Relaxed point defects in PAsB2 (Pna21)

Each is one defect in a periodic cell, named by the atoms that it adds and removes. Nearby atoms may have rearranged, and its site needn't be the most stable one. Unless it was free, the lattice is the bulk crystal's, which may come from another functional.

One P vacancy (As16B32P15, charge -3, atomic moments summing to 1 μB), loosely relaxed in r2SCAN:
63
Lattice="-5.6719 -6.5539 5.4333 5.6719 -6.5539 5.4333 -5.6719 6.5539 5.4333" pbc="T T T"
B 0.553 -2.398 2.086
P -0.433 -0.813 2.718
B -3.175 -5.674 4.73
B -3.26 -2.501 4.709
B -0.408 -0.77 4.697
B 2.185 -5.685 4.821
B -0.536 -4.127 4.817
B -3.352 0.879 4.801
P 0.373 -5.734 5.442
P 3.281 -4.193 5.411
P -2.388 -4.091 5.422
As -5.198 -2.537 5.432
As -2.341 -0.821 5.437
P -5.209 0.828 5.437
P -2.38 2.461 5.428
As -5.204 4.198 5.435
As 0.525 -2.453 5.465
B 0.407 -5.786 7.421
B -2.402 -4.038 7.405
B 3.263 -4.043 7.395
B -5.267 0.766 7.409
B -2.416 2.506 7.395
B -2.295 -7.429 7.518
B 3.373 -7.43 7.514
B -5.244 -5.791 7.549
B -5.118 -2.388 7.51
B -2.318 -0.862 7.506
B 0.527 -8.956 7.557
B 0.519 -2.362 7.576
P -3.268 -9.014 8.149
As -3.323 -5.735 8.136
As 2.353 -5.737 8.15
As -6.146 -4.098 8.136
P -3.272 -2.454 8.149
P -6.118 -0.83 8.149
P -0.473 -0.715 8.147
P 2.388 -9.004 8.157
P -0.445 -7.371 8.17
As -0.482 -4.08 8.18
As -3.351 0.818 8.165
As -6.152 2.48 8.161
B -0.686 -0.024 9.943
B -0.77 -11.462 10.022
B -3.196 -9.096 10.129
B -0.382 -7.321 10.147
B -8.939 -2.521 10.143
B -3.213 -2.507 10.13
B -6.109 -0.784 10.134
B -3.317 -5.674 10.229
B -6.195 -4.148 10.229
B -0.492 -4.135 10.261
P -5.191 -5.727 10.821
As -2.307 -7.38 10.871
P -2.346 -4.093 10.868
As -5.16 -2.466 10.886
As -8.031 -0.821 10.867
As -2.363 -0.76 10.861
B -5.229 -5.776 12.76
B -2.4 -4.024 12.842
B -2.297 -7.443 12.949
P -3.286 -9.01 13.59
As -3.308 -5.733 13.585
As -6.165 -4.154 13.589

One P vacancy (As16B32P15, charge -1, atomic moments summing to 1 μB), relaxed in r2SCAN:
63
Lattice="-5.6719 -6.5539 5.4333 5.6719 -6.5539 5.4333 -5.6719 6.5539 5.4333" pbc="T T T"
B 0.525 -2.382 2.084
P -0.456 -0.811 2.729
B -3.154 -5.674 4.725
B -3.262 -2.525 4.687
B -0.439 -0.768 4.709
B 2.287 -5.674 4.799
B -0.511 -4.133 4.802
B -3.366 0.881 4.794
P 0.443 -5.731 5.425
P -2.369 -4.101 5.416
P 3.281 -4.108 5.426
As -5.186 -2.55 5.433
As 0.496 -2.449 5.445
As -2.365 -0.819 5.44
P -5.212 0.824 5.428
P -2.394 2.462 5.428
As -5.179 4.187 5.438
B 0.42 -5.791 7.407
B -2.411 -4.042 7.396
B 3.253 -4.034 7.404
B -5.256 0.763 7.406
B -2.426 2.515 7.401
B 0.525 -8.96 7.514
B -2.307 -7.427 7.509
B 3.364 -7.43 7.517
B -5.145 -2.416 7.509
B 0.524 -2.386 7.522
B -2.321 -0.871 7.513
B -5.255 -5.794 7.56
P -3.289 -9.002 8.142
P 2.381 -9.011 8.139
P -0.454 -7.379 8.145
As -3.333 -5.735 8.137
As 2.346 -5.734 8.146
As -6.164 -4.105 8.148
P -3.289 -2.461 8.139
P -6.124 -0.831 8.139
As -6.16 2.471 8.148
As -0.49 -4.088 8.152
P -0.47 -0.803 8.157
As -3.338 0.82 8.153
B -3.262 -9.06 10.122
B -0.417 -7.334 10.122
B -8.933 -2.5 10.124
B -3.257 -2.509 10.12
B -6.083 -0.776 10.121
B -0.49 -0.748 10.083
B -0.599 -10.717 10.185
B -3.349 -5.671 10.231
B -6.212 -4.146 10.241
B -0.52 -4.129 10.228
As -2.338 -7.372 10.866
P -5.219 -5.73 10.86
P -2.373 -4.086 10.858
As -5.176 -2.465 10.867
As -8.009 -0.81 10.863
As -2.341 -0.795 10.869
B -5.247 -5.787 12.838
B -2.413 -4.036 12.831
B -2.308 -7.43 12.942
P -3.292 -9.002 13.577
As -3.315 -5.733 13.595
As -6.176 -4.105 13.593

One P vacancy (As16B32P15, charge -2, atomic moments summing to 0.5 μB), loosely relaxed in r2SCAN:
63
Lattice="-5.6719 -6.5539 5.4333 5.6719 -6.5539 5.4333 -5.6719 6.5539 5.4333" pbc="T T T"
B 0.55 -2.385 2.082
P -0.449 -0.811 2.712
B -3.167 -5.671 4.714
B -3.268 -2.506 4.706
B -0.41 -0.77 4.693
B 2.206 -5.686 4.816
B -0.53 -4.128 4.809
B -3.355 0.881 4.804
P 0.393 -5.731 5.437
P 3.3 -4.199 5.422
P -2.385 -4.089 5.418
As -5.2 -2.553 5.44
As -2.345 -0.821 5.44
P -5.209 0.839 5.435
P -2.387 2.465 5.433
As -5.2 4.243 5.44
As 0.524 -2.455 5.452
B 0.413 -5.786 7.419
B -2.409 -4.036 7.399
B 3.257 -4.046 7.401
B -5.268 0.771 7.407
B -2.416 2.502 7.406
B -2.302 -7.425 7.513
B 3.359 -7.43 7.516
B -5.275 -5.783 7.507
B -5.123 -2.39 7.509
B -2.317 -0.857 7.514
B 0.519 -8.965 7.553
B 0.521 -2.368 7.559
P -3.267 -9.011 8.148
As -3.341 -5.732 8.12
As -6.156 -4.09 8.139
P -3.275 -2.451 8.147
P -6.119 -0.828 8.144
P -0.463 -0.735 8.147
P 2.381 -9.007 8.156
P -0.451 -7.372 8.163
As 2.348 -5.737 8.157
As -0.489 -4.08 8.169
As -3.359 0.82 8.159
As -6.154 2.487 8.152
B -0.599 -0.111 10.034
B -0.669 -11.46 10.126
B -3.189 -9.102 10.125
B -0.395 -7.323 10.141
B -8.944 -2.507 10.138
B -3.226 -2.511 10.125
B -6.103 -0.777 10.13
B -3.335 -5.674 10.218
B -6.202 -4.144 10.23
B -0.503 -4.105 10.249
P -5.2 -5.726 10.825
As -2.317 -7.382 10.866
P -2.358 -4.089 10.862
As -5.17 -2.467 10.883
As -8.027 -0.814 10.865
As -2.37 -0.771 10.864
B -5.225 -5.782 12.768
B -2.405 -4.024 12.835
B -2.299 -7.442 12.942
P -3.289 -9.01 13.585
As -3.304 -5.734 13.572
As -6.158 -4.16 13.605

One P vacancy (As16B32P15, charge -4, atomic moments summing to 0.5 μB), loosely relaxed in r2SCAN:
63
Lattice="-5.6719 -6.5539 5.4333 5.6719 -6.5539 5.4333 -5.6719 6.5539 5.4333" pbc="T T T"
B 0.551 -2.405 2.094
P -0.428 -0.812 2.722
B -3.125 -5.673 4.736
B -3.258 -2.505 4.713
B -0.4 -0.763 4.7
B 2.16 -5.687 4.831
B -0.547 -4.116 4.825
B -3.338 0.878 4.8
P 0.341 -5.733 5.445
P 3.263 -4.193 5.405
P -2.385 -4.1 5.421
As -5.197 -2.537 5.432
As -2.335 -0.824 5.435
P -5.202 0.825 5.434
P -2.374 2.46 5.427
As -5.203 4.183 5.438
As 0.541 -2.441 5.46
B 0.396 -5.787 7.421
B -2.398 -4.041 7.403
B 3.263 -4.042 7.394
B -5.27 0.765 7.408
B -2.418 2.511 7.391
B -2.29 -7.431 7.516
B 3.378 -7.431 7.517
B -5.121 -2.385 7.517
B -2.322 -0.872 7.501
B 0.535 -8.955 7.552
B -5.233 -5.792 7.56
B 0.525 -2.355 7.576
P -3.269 -9.011 8.147
As -3.315 -5.736 8.139
As 2.357 -5.737 8.147
As -6.145 -4.1 8.137
P -3.273 -2.459 8.144
P -0.482 -0.708 8.143
P 2.391 -9.009 8.156
P -0.442 -7.372 8.168
As -0.481 -4.079 8.178
P -6.124 -0.825 8.155
As -3.35 0.817 8.17
As -6.159 2.473 8.172
B -0.746 0.008 9.902
B -0.838 -11.473 9.979
B -3.186 -9.086 10.129
B -0.372 -7.32 10.147
B -8.938 -2.524 10.149
B -3.196 -2.511 10.13
B -6.119 -0.791 10.137
B -3.31 -5.674 10.234
B -6.187 -4.15 10.232
B -0.485 -4.145 10.261
P -5.189 -5.726 10.827
As -2.294 -7.38 10.873
P -2.334 -4.095 10.87
As -5.143 -2.468 10.877
As -8.028 -0.814 10.864
As -2.368 -0.757 10.86
B -5.239 -5.775 12.763
B -2.402 -4.029 12.842
B -2.298 -7.44 12.949
P -3.284 -9.006 13.592
As -3.295 -5.734 13.616
As -6.174 -4.154 13.582

One As vacancy (As15B32P16, charge -3), relaxed in r2SCAN:
63
Lattice="-5.6719 -6.5539 5.4333 5.6719 -6.5539 5.4333 -5.6719 6.5539 5.4333" pbc="T T T"
B 0.516 -2.402 2.092
P -0.461 -0.815 2.725
B -3.029 -2.526 4.604
B -0.437 -0.747 4.703
B 2.289 -5.696 4.804
B -3.366 -5.645 4.81
B -0.527 -4.179 4.822
B -3.361 0.867 4.816
P 0.457 -5.763 5.432
P -5.213 -5.664 5.445
P -2.392 -4.065 5.416
P 3.279 -4.101 5.43
As 0.471 -2.462 5.437
As -2.367 -0.86 5.425
P -5.204 0.77 5.437
P -2.386 2.453 5.435
As -5.181 4.096 5.432
B -5.257 -5.778 7.416
B 0.426 -5.803 7.402
B -2.42 -4.03 7.397
B 3.26 -4.041 7.407
B -5.251 0.734 7.41
B -2.416 2.514 7.415
B 0.544 -8.938 7.518
B -2.319 -7.436 7.517
B 3.365 -7.429 7.516
B 0.527 -2.396 7.527
B -2.311 -0.898 7.511
B -5.131 -2.412 7.579
P -3.3 -9.013 8.149
As -6.136 -4.046 8.123
P -3.328 -2.463 8.126
P -6.09 -0.881 8.13
P 2.408 -9.005 8.19
P -0.468 -7.372 8.155
As -3.329 -5.729 8.155
As 2.35 -5.739 8.161
As -0.498 -4.101 8.157
P -0.459 -0.813 8.151
As -3.326 0.798 8.151
As -6.169 2.445 8.168
B -0.539 -7.146 10.024
B -3.276 -9.074 10.13
B -8.926 -2.526 10.122
B -3.22 -2.522 10.111
B -6.112 -0.759 10.124
B -0.41 -0.726 10.125
B -0.633 -10.811 10.193
B -3.376 -5.682 10.244
B -6.216 -4.166 10.226
B -0.521 -4.186 10.236
As -2.325 -7.388 10.869
P -5.227 -5.721 10.864
P -2.371 -4.111 10.869
As -5.179 -2.461 10.867
As -8.031 -0.816 10.868
As -2.329 -0.817 10.874
B -5.255 -5.779 12.842
B -2.42 -4.037 12.841
B -2.288 -7.439 12.952
P -3.279 -9.014 13.575
As -3.323 -5.733 13.591
As -6.165 -4.071 13.62

One As vacancy (As15B32P16, charge -2, atomic moments summing to 0.5 μB), loosely relaxed in r2SCAN:
63
Lattice="-5.6719 -6.5539 5.4333 5.6719 -6.5539 5.4333 -5.6719 6.5539 5.4333" pbc="T T T"
B 0.526 -2.399 2.087
P -0.462 -0.816 2.718
B -3.083 -2.521 4.616
B -0.434 -0.751 4.7
B -3.373 -5.676 4.805
B 2.3 -5.674 4.802
B -0.534 -4.175 4.809
B -3.366 0.878 4.805
P -5.233 -5.697 5.422
P 0.449 -5.743 5.428
P -2.402 -4.088 5.421
P 3.317 -4.102 5.418
As 0.481 -2.465 5.43
As -2.376 -0.833 5.429
P -5.221 0.798 5.42
P -2.382 2.458 5.43
As -5.185 4.096 5.432
B -5.252 -5.794 7.399
B 0.417 -5.802 7.399
B -2.419 -4.043 7.404
B 3.254 -4.043 7.394
B -5.248 0.758 7.4
B -2.401 2.522 7.408
B 0.527 -8.952 7.535
B -2.302 -7.44 7.513
B 3.358 -7.435 7.511
B 0.522 -2.4 7.517
B -2.313 -0.878 7.513
B -5.151 -2.401 7.66
P -3.289 -9.012 8.148
As -6.158 -4.084 8.122
P -3.3 -2.459 8.135
P -6.123 -0.828 8.136
P -0.453 -0.814 8.148
As -3.323 0.822 8.149
P 2.386 -9.013 8.162
P -0.452 -7.372 8.175
As -3.328 -5.748 8.151
As 2.346 -5.738 8.151
As -0.489 -4.102 8.158
As -6.168 2.454 8.158
B -3.257 -9.078 10.13
B -0.498 -7.177 10.054
B -8.933 -2.521 10.119
B -3.248 -2.522 10.133
B -6.109 -0.767 10.133
B -0.406 -0.754 10.126
B -0.574 -10.785 10.227
B -3.369 -5.693 10.24
B -6.205 -4.156 10.228
B -0.514 -4.162 10.244
As -2.311 -7.39 10.857
P -5.223 -5.728 10.863
P -2.373 -4.114 10.86
As -5.185 -2.465 10.883
As -8.032 -0.824 10.869
As -2.336 -0.812 10.864
B -5.255 -5.778 12.84
B -2.418 -4.041 12.835
B -2.307 -7.439 12.938
P -3.29 -9.015 13.57
As -3.326 -5.742 13.585
As -6.154 -4.081 13.648

One As vacancy (As15B32P16, charge -4, atomic moments summing to 0.5 μB), relaxed in r2SCAN:
63
Lattice="-5.6719 -6.5539 5.4333 5.6719 -6.5539 5.4333 -5.6719 6.5539 5.4333" pbc="T T T"
B 0.52 -2.397 2.097
P -0.46 -0.808 2.726
B -3.024 -2.531 4.595
B -0.442 -0.747 4.706
B 2.28 -5.694 4.811
B -3.369 -5.65 4.816
B -0.528 -4.18 4.828
B -3.368 0.873 4.817
P 0.447 -5.768 5.436
P -5.229 -5.686 5.429
P -2.395 -4.066 5.412
P 3.291 -4.114 5.416
As 0.474 -2.463 5.438
As -2.375 -0.86 5.427
P -5.221 0.788 5.431
P -2.379 2.451 5.429
As -5.181 4.085 5.436
B -5.259 -5.774 7.408
B 0.422 -5.805 7.402
B -2.426 -4.024 7.396
B 3.264 -4.038 7.396
B -5.252 0.745 7.41
B -2.407 2.519 7.41
B 0.541 -8.937 7.517
B -2.314 -7.437 7.519
B 3.366 -7.43 7.518
B 0.527 -2.392 7.53
B -2.311 -0.892 7.518
B -5.131 -2.382 7.564
As -6.129 -4.028 8.108
P -3.335 -2.453 8.127
P -6.09 -0.866 8.134
P -3.294 -9.011 8.152
P 2.404 -9.011 8.183
P -0.457 -7.372 8.168
As -3.33 -5.727 8.151
As 2.352 -5.732 8.159
As -0.501 -4.1 8.16
P -0.455 -0.811 8.16
As -3.325 0.808 8.156
As -6.17 2.452 8.174
B -0.518 -7.151 10.039
B -3.265 -9.079 10.137
B -8.926 -2.53 10.122
B -3.223 -2.521 10.117
B -6.122 -0.754 10.119
B -0.39 -0.746 10.137
B -0.653 -10.874 10.165
B -3.376 -5.691 10.247
B -6.213 -4.165 10.224
B -0.521 -4.178 10.247
As -2.312 -7.389 10.867
P -5.231 -5.719 10.864
P -2.374 -4.112 10.867
As -5.181 -2.453 10.87
As -8.035 -0.821 10.869
As -2.327 -0.817 10.874
B -5.258 -5.779 12.84
B -2.419 -4.04 12.841
B -2.285 -7.437 12.953
P -3.276 -9.013 13.573
As -3.322 -5.735 13.593
As -6.162 -4.081 13.626

One B vacancy (As16B31P16, charge -3), loosely relaxed in r2SCAN:
63
Lattice="-5.6719 -6.5539 5.4333 5.6719 -6.5539 5.4333 -5.6719 6.5539 5.4333" pbc="T T T"
B 0.517 -2.394 2.091
P -0.45 -0.821 2.707
B -3.281 -2.514 4.671
B -0.425 -0.762 4.688
B -3.373 -5.666 4.806
B 2.305 -5.676 4.797
B -0.53 -4.153 4.802
B -3.37 0.871 4.803
P -5.23 -5.716 5.435
P 0.448 -5.737 5.432
P -2.39 -4.083 5.431
P 3.298 -4.1 5.432
As 0.489 -2.457 5.44
As -2.35 -0.828 5.442
P -5.227 0.806 5.43
P -2.381 2.45 5.426
As -5.183 4.095 5.436
As -5.179 -2.453 5.543
B -5.278 -5.793 7.42
B 0.432 -5.809 7.406
B 3.268 -4.055 7.419
B -2.397 -4.018 7.422
B -5.274 0.758 7.42
B -2.431 2.517 7.407
B 0.523 -8.955 7.497
B -2.318 -7.428 7.522
B 3.368 -7.432 7.517
B 0.536 -2.399 7.527
B -2.281 -0.897 7.534
P -3.297 -9.007 8.147
P 2.382 -9.009 8.143
P -0.457 -7.378 8.143
As -3.34 -5.725 8.145
As 2.347 -5.738 8.15
As -0.478 -4.108 8.148
As -6.115 -4.038 8.131
P -3.279 -2.451 8.149
P -6.145 -0.814 8.15
P -0.438 -0.803 8.14
As -3.332 0.803 8.143
As -6.151 2.466 8.152
B -3.257 -9.067 10.13
B -0.412 -7.336 10.105
B -8.928 -2.516 10.122
B -3.228 -2.517 10.104
B -0.416 -0.751 10.121
B -6.113 -0.74 10.104
B -0.524 -10.686 10.215
B -3.368 -5.675 10.232
B -6.218 -4.179 10.212
B -0.523 -4.164 10.232
As -2.337 -7.366 10.876
P -5.229 -5.726 10.859
P -2.379 -4.097 10.863
As -5.184 -2.465 10.857
As -8.021 -0.812 10.872
As -2.344 -0.818 10.867
B -5.255 -5.769 12.837
B -2.408 -4.037 12.842
B -2.317 -7.399 12.97
P -3.274 -9.011 13.571
As -3.348 -5.722 13.585
As -6.178 -4.086 13.586

One B vacancy (As16B31P16, charge -2, atomic moments summing to 0.6 μB), loosely relaxed in r2SCAN:
63
Lattice="-5.6719 -6.5539 5.4333 5.6719 -6.5539 5.4333 -5.6719 6.5539 5.4333" pbc="T T T"
B 0.53 -2.395 2.083
P -0.458 -0.804 2.715
B -3.278 -2.514 4.669
B -0.427 -0.759 4.69
B -3.368 -5.665 4.804
B 2.308 -5.676 4.797
B -0.531 -4.155 4.801
B -3.367 0.868 4.803
P -5.225 -5.712 5.43
P 0.452 -5.737 5.431
P -2.388 -4.082 5.429
P 3.295 -4.101 5.431
As 0.489 -2.458 5.436
As -2.349 -0.829 5.442
P -5.223 0.797 5.424
P -2.388 2.451 5.431
As -5.184 4.094 5.433
As -5.174 -2.458 5.523
B -5.266 -5.759 7.412
B 0.424 -5.81 7.405
B 3.243 -4.061 7.415
B -2.406 -4.008 7.416
B -5.249 0.715 7.406
B -2.427 2.516 7.408
B 0.525 -8.956 7.502
B -2.319 -7.421 7.521
B 3.367 -7.432 7.516
B 0.526 -2.398 7.521
B -2.268 -0.885 7.53
P -3.291 -9.003 8.149
P 2.386 -9.012 8.142
P -0.461 -7.38 8.137
As -3.336 -5.711 8.146
As -0.486 -4.103 8.146
As -6.177 -4.015 8.149
P -0.431 -0.8 8.143
As -3.323 0.804 8.147
As 2.332 -5.749 8.153
P -3.265 -2.422 8.158
P -6.169 -0.821 8.181
As -6.155 2.451 8.155
B -3.258 -9.068 10.13
B -0.415 -7.34 10.103
B -8.933 -2.517 10.123
B -3.219 -2.51 10.109
B -6.111 -0.754 10.126
B -0.414 -0.75 10.124
B -0.524 -10.685 10.215
B -3.368 -5.672 10.231
B -6.224 -4.166 10.222
B -0.521 -4.165 10.231
As -2.337 -7.368 10.868
P -5.225 -5.725 10.855
P -2.374 -4.099 10.861
As -5.173 -2.468 10.861
As -8.026 -0.814 10.873
As -2.34 -0.815 10.871
B -5.241 -5.774 12.834
B -2.403 -4.043 12.837
B -2.32 -7.43 12.955
P -3.296 -9.018 13.575
As -3.333 -5.725 13.586
As -6.169 -4.088 13.585

One interstitial P atom (As16B32P17, charge +1), loosely relaxed in r2SCAN:
65
Lattice="-5.6719 -6.5539 5.4333 5.6719 -6.5539 5.4333 -5.6719 6.5539 5.4333" pbc="T T T"
B 0.53 -2.41 2.102
P -0.436 -0.829 2.721
B 2.478 -5.698 4.739
B -3.386 -2.392 4.664
B -0.438 -0.727 4.689
B -3.397 -5.622 4.793
B -3.372 0.901 4.823
B -0.71 -3.91 4.878
P -5.232 -5.725 5.436
P 3.286 -4.082 5.436
P -2.585 -3.933 5.403
As -5.256 -2.424 5.446
As 0.478 -2.368 5.447
As -2.368 -0.784 5.439
P -5.236 0.822 5.428
P -2.388 2.474 5.429
As -5.151 4.086 5.441
P 0.892 -6.319 5.493
P -0.682 -5.188 6.313
B 0.707 -6.272 7.332
B -5.259 -5.792 7.408
B 3.244 -4.019 7.404
B -2.555 -3.938 7.405
B -5.261 0.769 7.439
B -2.415 2.531 7.404
B 0.509 -9.036 7.52
B -2.314 -7.417 7.517
B 3.403 -7.441 7.523
B -5.198 -2.381 7.516
B 0.545 -2.289 7.504
B -2.319 -0.856 7.517
P 2.363 -8.996 8.134
As -6.177 -4.097 8.149
As -0.584 -3.849 8.144
P -6.152 -0.821 8.134
As -3.309 0.834 8.127
P -3.294 -9.005 8.15
P -0.469 -7.496 8.189
As -3.34 -5.71 8.16
As 2.42 -5.731 8.194
P -3.365 -2.385 8.166
P -0.457 -0.775 8.15
As -6.175 2.456 8.216
B -3.279 -9.066 10.124
B -0.474 -7.309 10.145
B -8.915 -2.5 10.123
B -3.273 -2.516 10.139
B -6.09 -0.897 10.085
B -0.371 -0.778 10.121
B -0.544 -10.698 10.241
B -3.395 -5.666 10.238
B -6.226 -4.203 10.22
B -0.536 -4.159 10.239
As -2.386 -7.351 10.875
P -5.244 -5.728 10.861
P -2.397 -4.101 10.868
As -5.211 -2.572 10.879
As -2.25 -0.862 10.875
As -8.013 -0.774 10.877
B -5.269 -5.776 12.837
B -2.419 -4.033 12.855
B -2.33 -7.403 12.958
P -3.29 -8.986 13.584
As -3.353 -5.717 13.585
As -6.179 -4.124 13.598

One interstitial P atom (As16B32P17, charge +3), loosely relaxed in r2SCAN:
65
Lattice="-5.6719 -6.5539 5.4333 5.6719 -6.5539 5.4333 -5.6719 6.5539 5.4333" pbc="T T T"
B 0.532 -2.404 2.126
P -0.45 -0.82 2.703
B 2.28 -5.621 4.741
B -3.271 -2.519 4.674
B -0.432 -0.768 4.677
B -3.364 -5.69 4.772
B -0.537 -4.151 4.78
B -3.357 0.881 4.778
P -5.209 -5.696 5.427
P 0.441 -5.735 5.392
P -2.397 -4.103 5.391
P 3.29 -4.087 5.405
As -5.195 -2.459 5.407
As 0.489 -2.463 5.398
As -2.357 -0.824 5.404
P -5.198 0.788 5.421
P -2.353 2.442 5.407
As -5.033 4.096 5.502
B 0.457 -5.859 7.355
B -5.256 -5.795 7.391
B -2.436 -4.067 7.364
B 3.261 -4.051 7.378
B -5.253 0.761 7.388
B -2.407 2.516 7.38
B 0.517 -8.961 7.502
B -2.305 -7.437 7.491
B -5.198 -2.404 7.47
B 0.554 -2.397 7.478
B -2.324 -0.855 7.484
B 3.365 -7.444 7.553
As -0.462 -4.159 8.04
P -0.425 -0.77 8.048
P -3.27 -9.012 8.13
P 2.367 -9.02 8.133
P -0.454 -7.388 8.119
As -3.331 -5.759 8.123
As 2.351 -5.737 8.135
As -6.169 -4.103 8.125
P -3.345 -2.461 8.059
P -6.135 -0.819 8.115
As -3.33 0.834 8.116
As -6.161 2.449 8.137
P -1.367 -2.429 9.568
B -3.254 -9.07 10.105
B -0.429 -7.316 10.09
B -8.859 -2.525 10.067
B -3.295 -2.543 10.101
B -6.091 -0.758 10.081
B -0.412 -0.729 10.078
B -0.537 -10.71 10.201
B -3.386 -5.737 10.187
B -6.187 -4.169 10.191
B -0.555 -4.198 10.195
As -2.343 -7.388 10.847
P -5.224 -5.738 10.829
P -2.448 -4.202 10.9
As -5.232 -2.458 10.87
As -8.003 -0.81 10.85
As -2.417 -0.706 10.939
B -5.224 -5.743 12.79
B -2.308 -7.428 12.92
B -2.415 -4.043 12.857
P -3.267 -9.015 13.54
As -3.324 -5.75 13.564
As -6.161 -4.094 13.56

One interstitial P atom (As16B32P17, charge -1), loosely relaxed in r2SCAN:
65
Lattice="-5.6719 -6.5539 5.4333 5.6719 -6.5539 5.4333 -5.6719 6.5539 5.4333" pbc="T T T"
B 0.508 -2.394 2.057
P -0.442 -0.821 2.706
B -3.275 -2.558 4.678
B -0.485 -0.754 4.689
B -3.116 -5.72 4.821
B 2.234 -5.687 4.771
B -0.466 -4.114 4.778
B -3.414 0.87 4.759
P 0.42 -5.744 5.409
P -2.263 -4.084 5.415
P 3.116 -4.017 5.382
As -5.226 -2.531 5.401
As 0.452 -2.413 5.414
As -2.413 -0.82 5.402
P -5.249 0.821 5.406
P -2.454 2.438 5.398
As -5.22 4.14 5.411
P -4.493 -5.211 5.977
B 0.404 -5.803 7.389
B -2.385 -4.054 7.404
B 3.24 -4.045 7.368
B -5.269 0.752 7.385
B -2.481 2.508 7.358
B 0.531 -8.96 7.481
B -2.283 -7.466 7.529
B 3.359 -7.443 7.478
B -5.176 -2.434 7.484
B 0.525 -2.398 7.479
B -2.362 -0.901 7.468
B -5.065 -5.798 7.674
P -3.323 -9.007 8.127
P 2.379 -9.029 8.141
P -0.441 -7.396 8.142
As 2.331 -5.749 8.105
P -3.322 -2.499 8.109
P -0.513 -0.86 8.066
P -6.129 -0.838 8.132
As -3.355 0.802 8.126
As -6.157 2.458 8.14
As -6.169 -4.115 8.182
As -0.469 -4.085 8.151
As -3.181 -5.763 8.328
B -0.826 -10.564 10.025
B -0.637 -0.885 9.975
B -3.361 -8.992 10.105
B -0.426 -7.32 10.119
B -3.353 -2.626 10.086
B -8.963 -2.511 10.107
B -6.072 -0.801 10.106
B -6.267 -4.161 10.248
B -0.529 -4.139 10.234
B -3.312 -5.694 10.347
P -0.626 -12.301 10.769
As -5.216 -2.503 10.844
As -2.511 -0.93 10.829
As -2.337 -7.389 10.897
P -5.24 -5.733 10.871
P -2.381 -4.108 10.891
As -7.954 -0.883 10.877
B -5.293 -5.797 12.858
B -2.421 -4.051 12.863
B -2.315 -7.437 12.969
As -6.231 -4.061 13.482
P -3.3 -9.006 13.569
As -3.347 -5.747 13.627

One interstitial P atom (As16B32P17, charge -3), loosely relaxed in r2SCAN:
65
Lattice="-5.6719 -6.5539 5.4333 5.6719 -6.5539 5.4333 -5.6719 6.5539 5.4333" pbc="T T T"
B 0.548 -2.409 2.134
P -0.5 -0.877 2.711
B -3.327 -2.497 4.607
B -3.411 -5.703 4.735
B -0.434 -0.791 4.686
B -3.355 0.872 4.761
P -2.574 -4.088 5.345
P 0.557 -5.869 5.374
P -5.237 -5.741 5.419
B -0.592 -4.254 5.404
P 3.276 -4.116 5.406
As -5.214 -2.449 5.405
As -2.352 -0.837 5.397
P -5.191 0.811 5.389
P -2.373 2.452 5.402
As 0.492 -2.474 5.503
As -5.1 4.132 5.516
P -0.896 -4.798 7.197
B -2.842 -4.15 7.23
B 0.525 -6.066 7.306
B -5.358 -5.849 7.396
B 3.219 -4.031 7.381
B -5.22 0.764 7.364
B -2.409 2.498 7.385
B -2.294 -7.462 7.504
B 3.358 -7.477 7.488
B -5.159 -2.399 7.48
B 0.704 -2.156 7.53
B -2.278 -0.911 7.478
P -3.276 -9.038 8.146
P 2.359 -9.032 8.088
P -0.434 -7.489 8.11
As -3.473 -5.817 8.129
As 2.332 -5.746 8.12
As -6.188 -4.11 8.115
P -3.291 -2.507 8.103
P -6.101 -0.805 8.086
P -0.414 -0.715 8.112
As -3.302 0.789 8.101
As -6.131 2.444 8.169
As -0.569 -3.298 8.61
B -6.06 -0.805 10.049
B -3.259 -9.099 10.12
B -0.435 -7.316 10.08
B -3.246 -2.562 10.081
B -8.869 -2.494 10.117
B -0.403 -0.765 10.099
B -0.535 -10.717 10.217
B -3.381 -5.685 10.212
B -6.2 -4.187 10.193
B -3.312 0.829 10.173
B -0.445 -4.117 10.391
As -2.344 -7.381 10.832
P -5.227 -5.741 10.835
As -5.185 -2.505 10.823
As -2.315 -0.865 10.826
P -2.368 -4.114 10.869
As -7.964 -0.791 10.852
B -5.25 -5.727 12.801
B -2.395 -4.045 12.829
B -2.247 -7.399 12.918
B -5.156 -2.474 12.911
As -3.33 -5.736 13.535
P -3.202 -8.957 13.574
As -6.157 -4.105 13.561

One interstitial P atom (As16B32P17, charge +2, atomic moments summing to 0.5 μB), loosely relaxed in r2SCAN:
65
Lattice="-5.6719 -6.5539 5.4333 5.6719 -6.5539 5.4333 -5.6719 6.5539 5.4333" pbc="T T T"
B 0.542 -2.404 2.12
P -0.452 -0.819 2.693
B 2.273 -5.59 4.739
B -3.274 -2.519 4.666
B -0.438 -0.771 4.669
B -3.367 -5.686 4.767
B -0.542 -4.151 4.776
B -3.362 0.877 4.773
P -5.211 -5.7 5.427
P 0.441 -5.73 5.391
P -2.398 -4.098 5.396
P 3.292 -4.073 5.399
As -5.199 -2.468 5.405
As 0.493 -2.462 5.4
As -2.359 -0.826 5.406
P -5.201 0.771 5.416
P -2.353 2.431 5.399
As -4.985 4.068 5.512
B -5.252 -5.793 7.391
B 0.444 -5.84 7.353
B -2.425 -4.053 7.375
B 3.261 -4.046 7.371
B -5.253 0.756 7.384
B -2.406 2.515 7.374
B 0.513 -8.962 7.494
B -2.301 -7.434 7.486
B 3.359 -7.433 7.54
B -5.178 -2.404 7.47
B 0.547 -2.397 7.484
B -2.317 -0.862 7.487
P -0.425 -0.77 8.049
P -3.263 -9.012 8.13
P 2.368 -9.019 8.122
P -0.452 -7.386 8.115
As -3.326 -5.755 8.121
As 2.344 -5.731 8.132
As -6.169 -4.099 8.119
As -0.467 -4.143 8.062
P -3.327 -2.457 8.081
P -6.132 -0.823 8.113
As -3.329 0.832 8.112
As -6.165 2.447 8.129
P -1.332 -2.415 9.837
B -0.399 -0.69 10.025
B -3.248 -9.066 10.1
B -0.433 -7.333 10.089
B -3.325 -2.554 10.094
B -8.827 -2.518 10.062
B -6.09 -0.748 10.08
B -0.537 -10.71 10.196
B -3.396 -5.756 10.19
B -6.197 -4.182 10.186
B -0.55 -4.244 10.182
As -2.346 -7.394 10.844
P -5.231 -5.742 10.816
As -7.993 -0.794 10.844
P -2.47 -4.223 10.888
As -5.243 -2.465 10.859
As -2.468 -0.689 10.935
B -5.233 -5.755 12.772
B -2.419 -4.048 12.841
B -2.306 -7.43 12.917
P -3.268 -9.013 13.535
As -3.33 -5.749 13.556
As -6.16 -4.097 13.553
